Relaxed structures from a DFT study of one Ru atom on free-standing pristine monolayer 1H-MoS2, at 6% biaxial tension

They can include metastable forms and reference structures, such as a clean host or a free molecule. Learned potentials proposed many of the starting structures, and made any amorphous part.

A slab (Mo27RuS54), relaxed in r2SCAN+rVV10:
82
Lattice="15.1323 8.7367 0 -15.1323 8.7367 0 0 0 17" pbc="T T F"
S 1.696 0.981 6.417
S -6.729 3.886 6.415
S -3.369 3.889 6.419
S 0.004 3.89 6.418
S 3.365 3.886 6.414
S 6.727 3.885 6.414
S -11.763 6.797 6.418
S -8.404 6.794 6.409
S -5.046 6.798 6.409
S -1.683 6.792 6.414
S 1.681 6.799 6.409
S 5.04 6.794 6.409
S 8.398 6.796 6.418
S -10.085 9.708 6.414
S -6.729 9.705 6.409
S -3.366 9.703 6.414
S 0 9.703 6.414
S 3.365 9.705 6.408
S 6.72 9.709 6.414
S 10.071 9.716 6.418
S -5.048 12.612 6.418
S -1.683 12.601 6.417
S 1.683 12.612 6.417
S 5.041 12.621 6.414
S 11.777 6.801 6.467
S 13.451 9.697 6.467
S -0.011 15.537 6.466
Mo 3.373 1.947 7.92
Mo 0.044 1.962 7.926
Mo -8.408 4.857 7.913
Mo -5.049 4.866 7.914
Mo -1.682 4.856 7.919
Mo 1.684 4.866 7.914
Mo 5.043 4.857 7.913
Mo 8.403 4.853 7.919
Mo -13.414 7.795 7.925
Mo -10.077 7.763 7.914
Mo -6.727 7.766 7.91
Mo -3.366 7.764 7.913
Mo 0.001 7.765 7.912
Mo 3.362 7.766 7.91
Mo 6.712 7.763 7.914
Mo 10.048 7.794 7.926
Mo -8.405 10.677 7.913
Mo -5.054 10.669 7.914
Mo -1.683 10.666 7.92
Mo 1.689 10.669 7.913
Mo 5.04 10.677 7.912
Mo 8.395 10.685 7.921
Mo 11.725 10.696 7.926
Mo -3.358 13.542 7.926
Mo -0.007 13.542 7.925
Mo 3.363 13.589 7.918
Mo 13.45 7.766 7.971
S 1.706 0.986 9.428
S -6.732 3.893 9.415
S -3.376 3.902 9.418
S 0.011 3.904 9.418
S 3.368 3.893 9.415
S 6.722 3.882 9.414
S -11.748 6.796 9.417
S -8.402 6.795 9.414
S -5.048 6.801 9.415
S -1.682 6.798 9.414
S 1.683 6.802 9.414
S 5.036 6.795 9.414
S 8.382 6.795 9.419
S -10.078 9.707 9.415
S -6.73 9.702 9.415
S -3.37 9.697 9.415
S 0.004 9.698 9.414
S 3.365 9.702 9.414
S 6.713 9.708 9.415
S 10.061 9.722 9.428
S -5.056 12.599 9.418
S -1.682 12.589 9.428
S 1.691 12.599 9.418
S 5.045 12.619 9.413
S -1.682 1.039 9.468
S 11.709 6.761 9.468
S 0.06 15.496 9.469
Ru 13.451 7.765 10.592

A slab (Mo27RuS54, net moment 4 μB), relaxed in r2SCAN+rVV10:
82
Lattice="15.1323 8.7367 0 -15.1323 8.7367 0 0 0 17" pbc="T T F"
S -6.71 3.873 6.808
S -3.339 3.864 6.843
S 0.009 3.929 6.843
S 3.373 3.941 6.79
S 6.721 3.897 6.761
S -11.687 6.76 6.804
S -8.358 6.769 6.78
S -5.024 6.768 6.783
S -1.671 6.8 6.802
S 1.683 6.831 6.798
S 5.033 6.84 6.775
S 8.374 6.804 6.785
S -10.054 9.717 6.783
S -6.713 9.689 6.76
S -3.367 9.686 6.772
S 0.012 9.722 6.81
S 3.356 9.746 6.811
S 6.725 9.734 6.8
S 10.106 9.71 6.845
S -5.071 12.6 6.782
S 5.035 12.63 6.831
S 1.724 1.053 6.904
S -1.695 12.615 6.855
S 1.652 12.654 6.885
S -3.419 15.493 6.852
S 13.471 9.654 7.002
S 0.019 15.557 7.152
Mo 3.451 2.031 8.312
Mo 8.374 4.847 8.274
Mo -8.381 4.85 8.306
Mo -5.035 4.853 8.313
Mo -1.673 4.891 8.333
Mo 1.693 4.916 8.316
Mo 5.06 4.902 8.271
Mo 10.02 7.737 8.325
Mo -10.002 7.755 8.286
Mo -6.697 7.753 8.277
Mo -3.364 7.76 8.285
Mo 0.003 7.786 8.304
Mo 3.364 7.799 8.297
Mo 6.703 7.786 8.286
Mo -1.714 10.632 8.3
Mo -8.375 10.686 8.264
Mo -5.057 10.652 8.271
Mo 1.684 10.687 8.338
Mo 5.049 10.689 8.315
Mo 8.401 10.68 8.318
Mo -3.446 13.545 8.329
Mo -3.379 1.952 8.376
Mo 0.02 2.098 8.441
Mo -13.204 7.903 8.41
Mo -0.062 13.496 8.443
Mo 3.386 13.6 8.364
Mo -1.914 16.363 8.555
S -6.715 3.884 9.814
S -3.372 3.919 9.836
S 6.72 3.888 9.771
S 3.423 3.979 9.795
S -11.616 6.805 9.844
S -8.343 6.793 9.796
S -5.034 6.798 9.794
S -1.686 6.835 9.809
S 1.693 6.846 9.809
S 5.043 6.825 9.788
S 8.331 6.776 9.794
S -10 9.726 9.777
S -6.717 9.696 9.772
S -3.395 9.675 9.789
S -0.012 9.701 9.813
S 3.373 9.714 9.819
S 6.719 9.71 9.809
S 10.044 9.698 9.832
S -1.796 12.479 9.842
S -5.12 12.566 9.792
S 5.08 12.615 9.827
S 0.013 4.02 9.876
S 11.517 6.684 9.913
S 1.697 12.593 9.877
S -1.75 1.019 9.955
S 1.923 1.231 9.979
Ru 0.212 17.167 9.991
S -0.546 15.094 10.24

A slab (Mo27RuS54), relaxed in r2SCAN+rVV10:
82
Lattice="15.1323 8.7367 0 -15.1323 8.7367 0 0 0 17" pbc="T T F"
S -3.36 3.881 6.416
S 3.398 3.88 6.417
S -8.39 6.785 6.414
S -5.028 6.787 6.413
S -1.667 6.79 6.417
S 1.706 6.79 6.418
S 5.067 6.786 6.414
S 8.429 6.785 6.413
S -10.061 9.697 6.418
S -6.703 9.695 6.408
S -3.344 9.699 6.408
S 0.02 9.693 6.413
S 3.383 9.699 6.408
S 6.741 9.694 6.408
S 10.099 9.697 6.417
S -8.383 12.609 6.414
S -5.027 12.605 6.408
S -1.663 12.603 6.414
S 1.702 12.603 6.414
S 5.066 12.605 6.408
S 8.422 12.609 6.413
S -3.347 15.512 6.417
S 0.02 15.501 6.417
S 3.386 15.512 6.418
S -1.653 0.964 6.466
S 0.019 3.861 6.466
S -13.44 9.7 6.466
Mo -3.382 1.959 7.925
Mo -5.035 4.848 7.92
Mo 5.074 4.848 7.92
Mo -1.706 4.861 7.925
Mo 1.745 4.861 7.925
Mo -10.066 7.753 7.919
Mo -6.706 7.757 7.912
Mo -3.347 7.766 7.913
Mo 0.02 7.757 7.918
Mo 3.386 7.766 7.913
Mo 6.745 7.757 7.912
Mo 10.105 7.752 7.918
Mo -11.712 10.695 7.926
Mo -8.375 10.664 7.913
Mo -5.025 10.666 7.909
Mo -1.664 10.665 7.912
Mo 1.703 10.665 7.912
Mo 5.064 10.666 7.909
Mo 8.414 10.664 7.913
Mo -6.704 13.577 7.912
Mo -3.352 13.569 7.913
Mo 0.019 13.566 7.92
Mo 3.391 13.569 7.913
Mo 6.742 13.577 7.912
Mo -1.657 16.443 7.925
Mo 1.695 16.443 7.926
Mo 0.02 1.93 7.97
S -3.37 3.886 9.427
S 3.408 3.886 9.428
S -8.385 6.782 9.413
S -5.031 6.793 9.414
S -1.674 6.804 9.417
S 1.712 6.804 9.417
S 5.069 6.793 9.414
S 8.424 6.782 9.413
S -10.045 9.696 9.418
S -6.699 9.695 9.413
S -3.346 9.702 9.413
S 0.02 9.698 9.413
S 3.385 9.702 9.413
S 6.738 9.695 9.413
S 10.084 9.696 9.417
S -8.376 12.608 9.414
S -5.028 12.602 9.413
S -1.668 12.598 9.414
S 1.707 12.598 9.414
S 5.067 12.602 9.413
S 8.415 12.608 9.414
S -3.355 15.5 9.417
S 0.019 15.49 9.427
S 3.394 15.5 9.418
S 0.019 3.939 9.466
S -13.373 9.661 9.466
S 13.411 9.661 9.466
Ru 0.02 1.93 10.592

A slab (Mo27RuS54, net moment 2 μB), relaxed in r2SCAN+rVV10:
82
Lattice="15.1323 8.7367 0 -15.1323 8.7367 0 0 0 17" pbc="T T F"
S -3.369 4.228 6.931
S 8.287 6.668 6.946
S 1.611 0.934 7.016
S -1.784 1.373 6.96
S 3.345 3.846 7
S -6.684 3.875 7.003
S 0.017 3.998 7.006
S 5.047 6.741 6.995
S -8.406 6.77 6.996
S 1.72 6.811 6.992
S -5.074 6.897 6.992
S -1.648 6.926 6.989
S 3.469 9.641 6.992
S -10.137 9.662 6.998
S -6.779 9.693 6.992
S -3.365 9.726 6.995
S 0.066 9.706 6.996
S 6.815 9.672 7.002
S 10.242 9.66 7.05
S -8.459 12.549 6.99
S -5.108 12.525 6.981
S -1.624 12.541 7.025
S 1.876 12.463 6.96
S 5.137 12.561 6.992
S 0.17 15.254 6.978
S -3.502 15.365 6.976
S 3.403 15.463 7.005
Mo -0.013 2.071 8.498
Mo -3.349 2.461 8.499
Mo -8.362 4.828 8.501
Mo 5.027 4.8 8.5
Mo 1.705 4.893 8.5
Mo -5.054 4.991 8.501
Mo -1.673 5.041 8.5
Mo 9.864 7.556 8.499
Mo -10.083 7.721 8.5
Mo 3.408 7.728 8.501
Mo 6.723 7.706 8.5
Mo -6.76 7.787 8.501
Mo -3.364 7.833 8.501
Mo 0.053 7.806 8.5
Mo 12.219 8.658 8.497
Mo -11.815 10.635 8.499
Mo -8.461 10.635 8.5
Mo -5.088 10.639 8.5
Mo -1.646 10.636 8.5
Mo 1.804 10.599 8.501
Mo 5.137 10.625 8.501
Mo 8.48 10.664 8.5
Mo 0.267 13.364 8.499
Mo -6.791 13.502 8.5
Mo -3.461 13.452 8.499
Mo 3.467 13.494 8.5
Ru -1.553 15.466 8.496
Mo 1.711 16.399 8.498
S 10.243 9.659 9.948
S 1.61 0.933 9.981
S -1.784 1.37 10.036
S 3.345 3.845 10
S -6.683 3.875 9.998
S 0.017 3.996 9.993
S 5.047 6.74 10.006
S -8.406 6.77 10.005
S 1.72 6.811 10.009
S -5.074 6.896 10.01
S -1.648 6.925 10.012
S 3.468 9.641 10.009
S -10.138 9.662 10.001
S -6.779 9.693 10.009
S -3.364 9.727 10.006
S 0.066 9.706 10.005
S 6.815 9.672 9.999
S -8.459 12.549 10.01
S -5.107 12.526 10.019
S -1.623 12.542 9.974
S 1.875 12.465 10.04
S 5.136 12.561 10.009
S 0.168 15.255 10.016
S -3.5 15.366 10.019
S 3.401 15.464 9.994
S -3.368 4.226 10.069
S 8.288 6.668 10.054

A slab (Mo27RuS54), relaxed in r2SCAN+rVV10:
82
Lattice="15.1323 8.7367 0 -15.1323 8.7367 0 0 0 17" pbc="T T F"
S -1.683 1.248 6.888
S 11.529 6.657 6.887
S -8.389 6.787 6.945
S -5.048 6.816 6.944
S 1.683 6.816 6.944
S 5.023 6.787 6.944
S -6.744 9.694 6.944
S 3.379 9.695 6.945
S 0.238 15.393 6.888
S 1.704 0.984 6.977
S -6.729 3.892 6.954
S -3.391 3.945 6.96
S 0.026 3.945 6.96
S 3.364 3.892 6.953
S 6.709 3.874 6.95
S -11.704 6.787 6.961
S -1.683 6.813 6.951
S 8.339 6.788 6.96
S -10.08 9.705 6.953
S -3.37 9.7 6.953
S 0.006 9.701 6.954
S 6.715 9.705 6.953
S 10.063 9.721 6.976
S -5.085 12.565 6.96
S -1.682 12.592 6.977
S 1.721 12.565 6.961
S 5.058 12.611 6.952
Ru 13.45 7.767 7.386
Mo -6.727 7.766 8.45
Mo 3.362 7.766 8.45
Mo -3.424 2.04 8.474
Mo 0.059 2.04 8.474
Mo 3.381 1.952 8.458
Mo 8.371 4.833 8.458
Mo -8.399 4.853 8.453
Mo -5.06 4.898 8.455
Mo -1.683 4.894 8.459
Mo 1.695 4.898 8.455
Mo 5.034 4.853 8.451
Mo -13.337 7.769 8.475
Mo -10.044 7.757 8.456
Mo -3.368 7.774 8.452
Mo 0.003 7.774 8.452
Mo 6.679 7.757 8.455
Mo 9.972 7.769 8.474
Mo -5.076 10.643 8.454
Mo 1.711 10.643 8.456
Mo -8.413 10.67 8.452
Mo -1.682 10.656 8.458
Mo 5.048 10.67 8.453
Mo 8.387 10.689 8.458
Mo -3.419 13.489 8.474
Mo 0.054 13.489 8.475
Mo 3.397 13.57 8.46
Mo 13.45 7.766 9.58
S 1.721 0.995 9.957
S -6.733 3.897 9.956
S 3.368 3.897 9.955
S 6.704 3.871 9.956
S -3.395 3.964 9.963
S 0.031 3.965 9.963
S -11.685 6.782 9.964
S -8.384 6.787 9.959
S -5.05 6.82 9.959
S -1.683 6.819 9.957
S 1.685 6.82 9.959
S 5.019 6.787 9.958
S 8.32 6.782 9.963
S -10.074 9.706 9.956
S -6.746 9.691 9.958
S -3.373 9.695 9.956
S 0.008 9.695 9.956
S 3.381 9.69 9.959
S 6.709 9.706 9.956
S 10.047 9.731 9.957
S -5.1 12.552 9.963
S -1.683 12.572 9.957
S 1.735 12.552 9.964
S 5.064 12.608 9.958
S -1.682 1.291 10.112
S 11.491 6.635 10.112
S 0.276 15.372 10.113

A slab (Mo27RuS54, net moment 2 μB), relaxed in r2SCAN+rVV10:
82
Lattice="15.1323 8.7367 0 -15.1323 8.7367 0 0 0 17" pbc="T T F"
S 11.503 6.642 6.744
S -6.723 3.885 6.923
S 6.681 3.858 6.942
S -8.393 6.791 6.934
S -5.051 6.827 6.913
S -1.685 6.833 6.926
S 1.684 6.811 6.934
S 5.022 6.764 6.929
S 8.325 6.771 6.909
S -6.765 9.705 6.929
S -3.378 9.717 6.919
S 0.002 9.709 6.923
S 3.387 9.687 6.913
S 6.726 9.69 6.919
S 10.08 9.745 6.936
S -5.107 12.563 6.909
S -1.653 12.594 6.936
S 5.074 12.599 6.925
S 3.338 3.846 6.985
S -3.372 3.942 6.952
S 0 3.936 6.989
S -11.724 6.77 6.989
S -10.133 9.705 6.985
S 1.727 12.584 6.952
S 1.624 0.939 7.142
S -1.703 1.1 7.056
S 0.1 15.45 7.056
Mo 13.267 7.66 8.151
Mo -8.385 4.841 8.428
Mo 8.366 4.83 8.421
Mo -5.065 4.907 8.424
Mo 6.693 7.747 8.424
Mo -6.723 7.774 8.428
Mo -3.373 7.794 8.422
Mo -0.001 7.792 8.429
Mo 3.37 7.765 8.428
Mo 10.009 7.751 8.381
Mo 1.717 10.634 8.424
Mo -5.078 10.66 8.423
Mo -1.691 10.671 8.425
Mo 5.063 10.656 8.422
Mo 8.395 10.675 8.425
Mo -3.416 13.53 8.38
Mo 3.346 1.933 8.526
Mo -3.423 2.05 8.498
Mo 5.024 4.843 8.456
Mo -1.687 4.939 8.456
Mo 1.688 4.906 8.463
Mo -10.04 7.746 8.463
Mo -8.427 10.667 8.456
Mo 0.064 13.485 8.497
Mo 3.433 13.544 8.455
Mo -0.034 2.143 8.643
Mo 1.838 16.374 8.642
S 11.732 6.774 9.78
Ru 14.464 8.351 9.798
S -6.721 3.883 9.927
S 6.711 3.875 9.948
S -8.355 6.775 9.942
S -5.051 6.832 9.929
S 5.031 6.79 9.942
S 8.37 6.78 9.91
S -1.695 6.867 9.941
S 1.689 6.851 9.942
S -6.737 9.7 9.941
S -3.38 9.717 9.925
S 0.001 9.712 9.927
S 3.391 9.684 9.929
S 6.724 9.689 9.926
S 10.051 9.692 9.923
S -5.076 12.596 9.91
S -1.714 12.597 9.923
S 5.099 12.573 9.941
S 3.359 3.906 9.982
S -3.424 4.018 9.952
S 0.021 4.105 10.02
S -11.567 6.703 10.02
S -10.071 9.694 9.982
S 1.767 12.501 9.952
S 1.681 0.971 10.088
S -1.742 1.574 10.256
S 0.492 15.179 10.256

A slab (Mo27RuS54, net moment 2 μB), relaxed in r2SCAN+rVV10:
82
Lattice="15.1323 8.7367 0 -15.1323 8.7367 0 0 0 17" pbc="T T F"
S -3.313 4.048 6.946
S 8.105 6.627 6.93
S -1.607 1.172 6.978
S 3.345 3.874 6.994
S 0.049 3.984 6.981
S -11.539 6.704 6.96
S -8.297 6.736 6.991
S 11.371 6.683 6.962
S -4.996 6.819 6.995
S 1.667 6.847 6.991
S 4.941 6.769 6.991
S -1.647 6.874 6.99
S -10.055 9.65 6.995
S -13.355 9.695 7.025
S -6.721 9.665 6.991
S -3.34 9.74 7
S 3.384 9.719 6.995
S 6.753 9.674 7.003
S 0.014 9.772 6.998
S -8.504 12.524 6.988
S -5.135 12.547 7.007
S 1.759 12.618 7.005
S 5.14 12.568 6.992
S 8.481 12.559 7.001
S -1.686 12.699 7.017
S 0.324 15.523 6.981
S 10.206 9.597 7.051
Mo 0.071 2.094 8.5
Mo -3.293 2.239 8.501
Mo -8.315 4.799 8.5
Mo 4.985 4.82 8.5
Mo -4.994 4.885 8.5
Mo 1.693 4.91 8.5
Mo -1.638 4.953 8.5
Mo 9.644 7.493 8.5
Mo -13.122 7.647 8.5
Mo -9.959 7.698 8.5
Mo -6.671 7.744 8.5
Mo 6.601 7.705 8.5
Mo -3.326 7.807 8.5
Mo 0.01 7.833 8.5
Mo 3.326 7.784 8.5
Mo 12.062 8.385 8.501
Mo -8.416 10.611 8.5
Mo -5.068 10.637 8.5
Mo 8.455 10.62 8.5
Mo -11.716 10.667 8.5
Mo -1.668 10.738 8.5
Mo 1.721 10.695 8.5
Mo 5.088 10.651 8.5
Mo -6.884 13.489 8.5
Mo -3.482 13.536 8.5
Mo 3.497 13.547 8.5
Mo 0.103 13.616 8.5
Ru -0.72 16.909 8.5
S 10.206 9.597 9.95
S -1.607 1.172 10.022
S 3.345 3.874 10.005
S 0.049 3.984 10.019
S -11.539 6.704 10.039
S -8.297 6.736 10.008
S 11.37 6.682 10.039
S -4.996 6.819 10.005
S 1.667 6.847 10.008
S 4.941 6.769 10.009
S -1.647 6.875 10.01
S -10.055 9.65 10.004
S -13.354 9.695 9.974
S -6.721 9.665 10.008
S -3.34 9.74 10
S 3.384 9.718 10.004
S 6.752 9.674 9.997
S 0.014 9.772 10.001
S -8.504 12.524 10.011
S -5.136 12.547 9.993
S 1.759 12.618 9.995
S 5.14 12.568 10.008
S 8.481 12.559 9.999
S -1.686 12.699 9.983
S 0.324 15.523 10.018
S -3.313 4.048 10.054
S 8.105 6.627 10.07

A slab (Mo27RuS54, net moment 2 μB), relaxed in r2SCAN+rVV10:
82
Lattice="15.1323 8.7367 0 -15.1323 8.7367 0 0 0 17" pbc="T T F"
S 0.471 15.259 6.649
S -11.595 6.735 6.909
S -10.075 9.691 6.948
S 0.02 9.703 6.947
S 1.821 12.498 6.909
S 1.663 0.992 6.977
S -0.012 3.88 7.021
S 3.35 3.858 6.963
S -3.365 3.965 7.005
S -8.341 6.77 6.956
S -5.027 6.836 6.963
S -1.673 6.827 6.965
S 1.677 6.785 6.954
S 5.017 6.759 6.963
S 8.335 6.756 7.005
S -6.72 9.716 6.954
S -3.348 9.73 6.963
S 3.417 9.662 6.956
S 6.772 9.684 7.021
S -8.43 12.596 6.965
S -5.048 12.631 7.02
S -1.709 12.624 6.977
S 5.137 12.565 6.958
S 8.45 12.59 7.021
S 10.106 9.697 7.172
S -1.711 0.998 7.252
S 11.731 6.806 7.252
Ru -1.167 16.206 8.098
Mo -10.013 7.744 8.446
Mo 1.738 10.623 8.446
Mo 0.154 13.512 8.356
Mo 3.465 13.531 8.43
Mo 1.826 16.407 8.356
Mo -8.363 4.843 8.484
Mo 5.017 4.82 8.467
Mo 8.334 4.816 8.501
Mo -5.037 4.936 8.5
Mo -1.686 4.935 8.501
Mo 1.69 4.865 8.474
Mo 3.356 7.737 8.461
Mo 6.657 7.718 8.5
Mo -6.705 7.785 8.461
Mo -3.348 7.806 8.467
Mo 0.011 7.782 8.458
Mo -11.757 10.648 8.459
Mo 5.075 10.645 8.484
Mo -8.416 10.66 8.458
Mo -5.05 10.664 8.474
Mo -1.649 10.682 8.459
Mo 0.029 2.001 8.584
Mo 8.41 10.676 8.567
Mo -3.4 13.535 8.583
Mo -3.386 2.202 8.67
Mo 9.851 7.655 8.67
Mo 12.431 8.355 9.434
S 0.173 15.431 9.782
S -11.676 6.747 9.919
S -13.41 9.637 9.949
S -1.6 12.619 9.948
S 1.769 12.562 9.919
S 3.356 3.849 9.967
S -6.711 3.919 10.016
S 0.041 3.982 10.005
S 4.977 6.749 9.981
S -8.362 6.795 9.969
S 1.68 6.803 9.966
S -5.038 6.876 9.981
S -1.663 6.869 9.983
S -10.076 9.678 9.958
S -6.734 9.704 9.966
S -3.337 9.729 9.967
S 0.031 9.711 9.958
S 3.385 9.668 9.969
S 6.701 9.675 10.016
S -5.109 12.534 10.005
S -8.462 12.566 9.983
S 5.09 12.592 9.974
S -3.395 4.139 10.072
S 8.169 6.695 10.072
S 10.088 9.707 10.093
S -1.715 1.512 10.351
S 11.284 6.554 10.35

A slab (Mo27RuS54, net moment 2 μB), relaxed in r2SCAN+rVV10:
82
Lattice="15.1323 8.7367 0 -15.1323 8.7367 0 0 0 17" pbc="T T F"
S -1.683 1.286 6.742
S -6.711 3.899 6.916
S 3.346 3.9 6.916
S 6.691 3.875 6.924
S -3.383 3.974 6.904
S 0.018 3.974 6.904
S -8.379 6.793 6.91
S -5.029 6.84 6.925
S 1.664 6.84 6.925
S 5.014 6.793 6.911
S -1.683 6.856 6.938
S -13.416 9.702 6.934
S -10.09 9.712 6.921
S -6.738 9.706 6.932
S 3.373 9.706 6.932
S 6.725 9.712 6.921
S 10.051 9.702 6.935
S 5.076 12.612 6.924
S -11.718 6.781 6.953
S 8.353 6.781 6.953
S -3.343 9.758 6.984
S -0.022 9.758 6.984
S -5.089 12.602 6.991
S 1.724 12.602 6.991
S 11.647 6.756 7.06
S -1.683 12.697 7.148
S 0.12 15.493 7.059
Mo 13.45 7.988 8.152
Mo -3.39 2.027 8.377
Mo 0.025 2.027 8.377
Mo 3.363 1.961 8.423
Mo -8.379 4.857 8.419
Mo -5.044 4.901 8.419
Mo -1.682 4.91 8.415
Mo 1.679 4.901 8.419
Mo 5.014 4.857 8.419
Mo -10.034 7.765 8.423
Mo -6.722 7.768 8.425
Mo 3.357 7.768 8.425
Mo 6.669 7.765 8.424
Mo -8.431 10.674 8.427
Mo 5.066 10.674 8.427
Mo 8.404 10.698 8.423
Mo 8.329 4.824 8.457
Mo -13.329 7.772 8.499
Mo -3.364 7.797 8.453
Mo -0.001 7.797 8.452
Mo 9.964 7.772 8.5
Mo -5.088 10.655 8.464
Mo -1.682 10.705 8.528
Mo 1.723 10.655 8.463
Mo 3.438 13.561 8.456
Mo -3.555 13.527 8.648
Mo 0.19 13.527 8.648
S -1.682 1.027 9.779
Ru -1.683 15.343 9.799
S 1.684 1.021 9.921
S -6.71 3.902 9.922
S -3.369 3.933 9.906
S 0.004 3.933 9.905
S 3.345 3.902 9.922
S 6.654 3.866 9.94
S -8.373 6.79 9.927
S -5.046 6.817 9.938
S -1.682 6.819 9.944
S 1.681 6.817 9.937
S 5.007 6.79 9.927
S -10.093 9.712 9.925
S -6.771 9.68 9.941
S 3.406 9.68 9.94
S 6.728 9.712 9.925
S 10.084 9.758 9.922
S 5.113 12.603 9.94
S -11.623 6.788 9.953
S 8.258 6.788 9.953
S -3.385 9.706 9.982
S 0.021 9.706 9.981
S -5.229 12.497 10.022
S 1.864 12.497 10.021
S -1.682 12.626 10.094
S 11.217 6.557 10.258
S 0.551 15.294 10.258

A slab (Mo27RuS54, net moment 2 μB), relaxed in r2SCAN+rVV10:
82
Lattice="15.1323 8.7367 0 -15.1323 8.7367 0 0 0 17" pbc="T T F"
S -1.757 1.565 6.742
S 0.477 15.17 6.742
S 1.671 0.966 6.906
S 3.347 3.9 7.018
S -3.437 4.01 7.047
S 0.008 4.1 6.978
S -11.578 6.695 6.977
S -10.082 9.687 7.018
S 1.754 12.492 7.046
S 6.699 3.868 7.056
S -8.367 6.767 7.059
S -5.064 6.825 7.073
S 1.677 6.845 7.059
S 5.019 6.782 7.063
S 8.355 6.772 7.094
S -1.708 6.861 7.06
S -6.75 9.693 7.062
S -3.394 9.709 7.077
S -0.012 9.705 7.074
S 3.379 9.676 7.073
S 6.711 9.68 7.078
S 10.037 9.682 7.078
S -5.091 12.588 7.094
S -1.73 12.589 7.078
S 5.088 12.565 7.06
S 8.398 12.611 7.074
S 11.713 6.763 7.22
Ru 14.449 8.343 7.2
Mo -0.046 2.136 8.352
Mo 1.827 16.366 8.352
Mo 3.334 1.925 8.473
Mo -3.436 2.042 8.501
Mo 5.011 4.835 8.547
Mo -1.7 4.931 8.543
Mo 1.674 4.899 8.536
Mo -10.053 7.738 8.536
Mo -8.44 10.66 8.547
Mo 0.05 13.478 8.5
Mo 3.42 13.537 8.543
Mo 8.352 4.823 8.585
Mo -5.077 4.899 8.576
Mo 6.679 7.739 8.581
Mo 9.995 7.743 8.623
Mo -6.736 7.766 8.575
Mo -3.386 7.786 8.58
Mo -0.014 7.785 8.573
Mo 3.357 7.758 8.575
Mo 1.703 10.628 8.576
Mo 5.05 10.649 8.58
Mo -5.091 10.653 8.581
Mo -1.704 10.664 8.576
Mo 8.383 10.667 8.577
Mo -3.43 13.522 8.623
Mo 6.735 13.569 8.573
Mo 13.253 7.652 8.845
S 1.609 0.929 9.852
S -1.714 1.091 9.94
S 0.088 15.444 9.939
S 3.323 3.837 10.016
S -3.383 3.933 10.047
S -0.013 3.927 10.009
S -10.148 9.697 10.016
S 1.714 12.578 10.046
S 3.394 15.5 10.008
S 6.666 3.85 10.062
S -8.407 6.783 10.068
S -5.063 6.818 10.089
S -1.697 6.824 10.075
S 1.67 6.803 10.067
S 5.007 6.756 10.075
S 8.312 6.764 10.096
S -6.778 9.696 10.075
S -3.39 9.709 10.084
S -0.01 9.703 10.078
S 3.373 9.68 10.089
S 6.713 9.683 10.084
S 10.069 9.738 10.065
S -5.119 12.555 10.096
S -1.665 12.588 10.065
S 5.061 12.592 10.075
S 8.397 12.614 10.078
S 11.491 6.635 10.258

A slab (Mo27RuS54, net moment 2 μB), relaxed in r2SCAN+rVV10:
82
Lattice="15.1323 8.7367 0 -15.1323 8.7367 0 0 0 17" pbc="T T F"
S 0.505 15.246 6.686
S -11.579 6.725 7.008
S 1.842 12.497 7.009
S 1.674 1.011 7.069
S 0.006 3.941 7.145
S 3.346 3.868 7.1
S -3.328 4.085 7.102
S 8.254 6.672 7.101
S -8.331 6.763 7.087
S -5.023 6.85 7.111
S 1.688 6.808 7.099
S 5.012 6.758 7.11
S -1.653 6.879 7.106
S -10.079 9.677 7.077
S -6.728 9.703 7.099
S -3.353 9.736 7.1
S 0.035 9.722 7.078
S 3.433 9.666 7.087
S 6.81 9.676 7.138
S -8.461 12.561 7.105
S -5.087 12.593 7.145
S -1.715 12.614 7.069
S 5.157 12.56 7.07
S 8.481 12.57 7.138
S -1.636 1.103 7.203
S -3.45 15.435 7.202
S 10.282 9.601 7.317
Ru -1.152 16.203 8.037
Mo 0.157 13.533 8.416
Mo 1.814 16.403 8.416
Mo 3.473 13.532 8.537
Mo -8.344 4.826 8.6
Mo 5.009 4.809 8.611
Mo -5.022 4.939 8.634
Mo 1.695 4.884 8.616
Mo -1.661 4.991 8.641
Mo -10.02 7.728 8.57
Mo 6.667 7.712 8.633
Mo -6.708 7.78 8.604
Mo -3.338 7.826 8.612
Mo 0.029 7.817 8.602
Mo 3.363 7.752 8.604
Mo -11.766 10.641 8.579
Mo -8.432 10.635 8.601
Mo 1.753 10.646 8.57
Mo 5.104 10.645 8.6
Mo -5.059 10.659 8.615
Mo -1.643 10.701 8.579
Mo -6.83 13.512 8.64
Mo 0.031 2.024 8.67
Mo -3.295 2.341 8.733
Mo 9.781 7.515 8.732
Mo 8.456 10.655 8.678
Mo -3.414 13.53 8.669
Mo 12.112 8.544 8.909
S 0.081 15.49 9.784
S -13.44 9.62 10.04
S 1.757 12.604 10.019
S -1.596 12.662 10.039
S 3.418 15.482 10.019
S 3.346 3.838 10.104
S -6.695 3.885 10.134
S 0.04 3.978 10.134
S -8.37 6.773 10.097
S 1.689 6.824 10.113
S 4.982 6.754 10.121
S -5.035 6.877 10.122
S -1.642 6.914 10.129
S -10.101 9.653 10.089
S -6.742 9.694 10.113
S 3.405 9.694 10.097
S 6.743 9.688 10.134
S -3.327 9.752 10.104
S 0.045 9.754 10.09
S -8.485 12.534 10.128
S -5.102 12.546 10.134
S 5.099 12.593 10.087
S -3.352 4.178 10.226
S 8.161 6.646 10.225
S 10.129 9.688 10.214
S -1.725 1.351 10.314
S 11.423 6.65 10.314
